Relaxed structures: Si0.09375Ge0.90625/Hg0.3125Zn0.6875S0.0625Se0.9375 on Ge(110)

Each layer is strained to the substrate's lattice, and an alloy is one quasirandom cell.

Bulk Hg0.3125Zn0.6875S0.0625Se0.9375, strained in its (110) plane (5 Hg, 1 S, 15 Se and 11 Zn atoms), relaxed in r2SCAN+rVV10:
32
Lattice="7.9903 0 0 0 11.3 0 0 0 8.3644" pbc="T T T"
Se 2.014 4.464 1.03
Zn 4.026 5.828 0.995
Se 1.894 9.73 1.034
Se 6.089 9.711 1.035
Hg 3.997 0.001 1.079
Zn 7.967 5.777 1.059
Zn 7.973 11.194 1.054
Se 5.983 4.35 1.186
Se 3.996 7.186 3.015
Se 7.877 1.221 3.116
Zn 6.032 2.828 3.129
Hg 1.93 2.874 3.119
Se 0.002 7.077 3.144
Zn 1.968 8.499 3.13
Zn 6.024 8.489 3.127
Se 4.094 1.39 3.287
Se 6.135 4.252 5.099
Se 1.906 4.387 5.247
Zn 7.974 5.8 5.216
Se 2.007 9.785 5.223
Se 5.985 9.757 5.226
Zn 4.013 11.181 5.203
Zn 7.975 11.177 5.198
Hg 4.067 5.853 5.288
Se 4.007 1.282 7.17
Se 7.956 1.104 7.314
Se 7.968 7.053 7.311
Zn 2.021 8.433 7.313
Zn 5.967 8.456 7.316
Hg 1.911 2.839 7.35
Hg 6.048 2.934 7.363
S 4.01 7.188 7.453

A superlattice of the two layers (58 Ge, 10 Hg, 2 S, 30 Se, 6 Si and 22 Zn atoms), relaxed in r2SCAN:
128
Lattice="7.9903 0 0 0 11.3 0 0 0 32.6201" pbc="T T T"
Ge 1.955 9.946 0.916
Ge 6.044 9.947 0.943
Si 0.004 0.033 1.019
Ge 4 11.285 1.028
Ge 5.993 4.449 1.06
Ge 2.008 4.458 1.099
Ge 0.003 5.816 1.066
Ge 4.003 5.851 1.075
Si 0.006 1.576 2.867
Ge 3.995 1.6 2.894
Ge 1.97 2.985 3.033
Ge 6.026 2.978 3.002
Ge 0.007 7.299 3.01
Ge 3.998 7.309 3.026
Ge 1.998 8.699 3.003
Ge 6.002 8.698 3.026
Ge 0.01 0.24 4.905
Ge 3.993 0.214 4.929
Ge 1.993 4.373 5.044
Ge 6.008 4.394 4.997
Ge 0.011 5.808 4.957
Ge 3.995 5.798 4.963
Ge 1.994 10.106 4.982
Ge 6.004 10.12 4.996
Ge 3.969 1.632 6.93
Ge 0.002 7.251 6.934
Ge 4 7.259 6.943
Ge 0.033 1.604 6.968
Si 1.994 3.004 7.001
Ge 6.003 3.002 6.995
Ge 1.991 8.677 6.97
Ge 6.006 8.68 6.972
Si 0.007 0.208 8.946
Ge 3.994 0.185 8.899
Ge 1.996 4.404 8.943
Ge 0.006 5.835 8.927
Ge 3.994 5.83 8.933
Ge 5.999 4.423 8.976
Ge 1.969 10.104 8.965
Ge 6.026 10.11 8.96
Si 0.005 1.566 10.884
Ge 3.994 1.585 10.888
Ge 1.967 2.967 10.93
Ge 0.006 7.265 10.907
Ge 3.994 7.256 10.914
Ge 6.027 2.964 10.951
Ge 1.999 8.673 10.956
Ge 5.996 8.676 10.953
Ge 0.012 0.232 12.89
Ge 3.988 0.179 12.878
Ge 1.974 4.415 12.911
Ge 6.015 4.452 12.912
Ge 3.985 5.827 12.895
Ge 0.01 5.857 12.887
Ge 1.984 10.076 12.972
Ge 6.011 10.103 12.957
Ge 3.955 1.683 14.783
Ge 6.05 2.927 14.826
Si 1.946 2.963 14.813
Ge 6.01 8.51 14.827
Ge 1.981 8.493 14.869
Ge 0.049 1.498 14.995
Ge 4.009 7.12 14.963
Ge 7.978 7.089 14.98
Hg 3.986 0.202 16.755
Se 2 4.194 16.824
Zn 4.05 5.635 16.84
Zn 7.942 5.643 16.896
Zn 7.973 11.25 16.857
Se 5.994 4.089 17.025
Se 1.919 9.734 16.997
Se 6.053 9.724 16.957
Se 3.994 6.985 18.88
Hg 1.966 2.571 18.98
Zn 6.026 2.585 19.045
Se 0 6.882 19.024
Zn 1.966 8.307 19.003
Zn 6.023 8.307 18.976
Se 7.867 1.006 19.091
Se 4.12 1.132 19.253
Se 6.107 4.103 20.94
Se 1.912 4.216 21.03
Zn 7.968 5.612 21.104
Se 5.983 9.528 21.115
Se 1.999 9.566 21.119
Hg 4.05 5.726 21.192
Zn 4.011 10.948 21.168
Zn 7.967 10.951 21.155
Se 3.992 1.068 23.112
Hg 1.911 2.656 23.11
Se 7.949 0.926 23.226
Hg 6.021 2.738 23.165
Se 7.966 6.846 23.207
Zn 2.009 8.231 23.212
Zn 5.967 8.248 23.216
S 4.002 6.999 23.37
Se 2.011 4.246 25.216
Zn 7.964 5.549 25.31
Zn 4.022 5.608 25.258
Se 1.89 9.546 25.276
Se 6.084 9.525 25.285
Zn 7.97 11.008 25.327
Se 5.978 4.134 25.388
Hg 3.994 11.118 25.414
Zn 6.031 2.64 27.341
Hg 1.912 2.726 27.339
Se 3.992 6.971 27.274
Zn 1.966 8.282 27.343
Se 7.876 1.04 27.379
Se 0.004 6.861 27.391
Zn 6.022 8.266 27.354
Se 4.08 1.23 27.595
Se 6.131 4.034 29.319
Se 5.985 9.548 29.442
Se 2.006 9.595 29.412
Zn 7.971 10.959 29.439
Se 1.891 4.139 29.53
Hg 4.043 5.591 29.541
Zn 7.975 5.561 29.455
Zn 4.017 10.965 29.468
Se 7.974 1.047 31.514
Se 4.006 1.087 31.463
Se 7.981 6.994 31.515
Zn 2.028 8.469 31.629
Hg 5.982 2.913 31.743
S 4.001 7.081 31.699
Zn 5.961 8.465 31.672
Hg 1.994 2.826 31.865
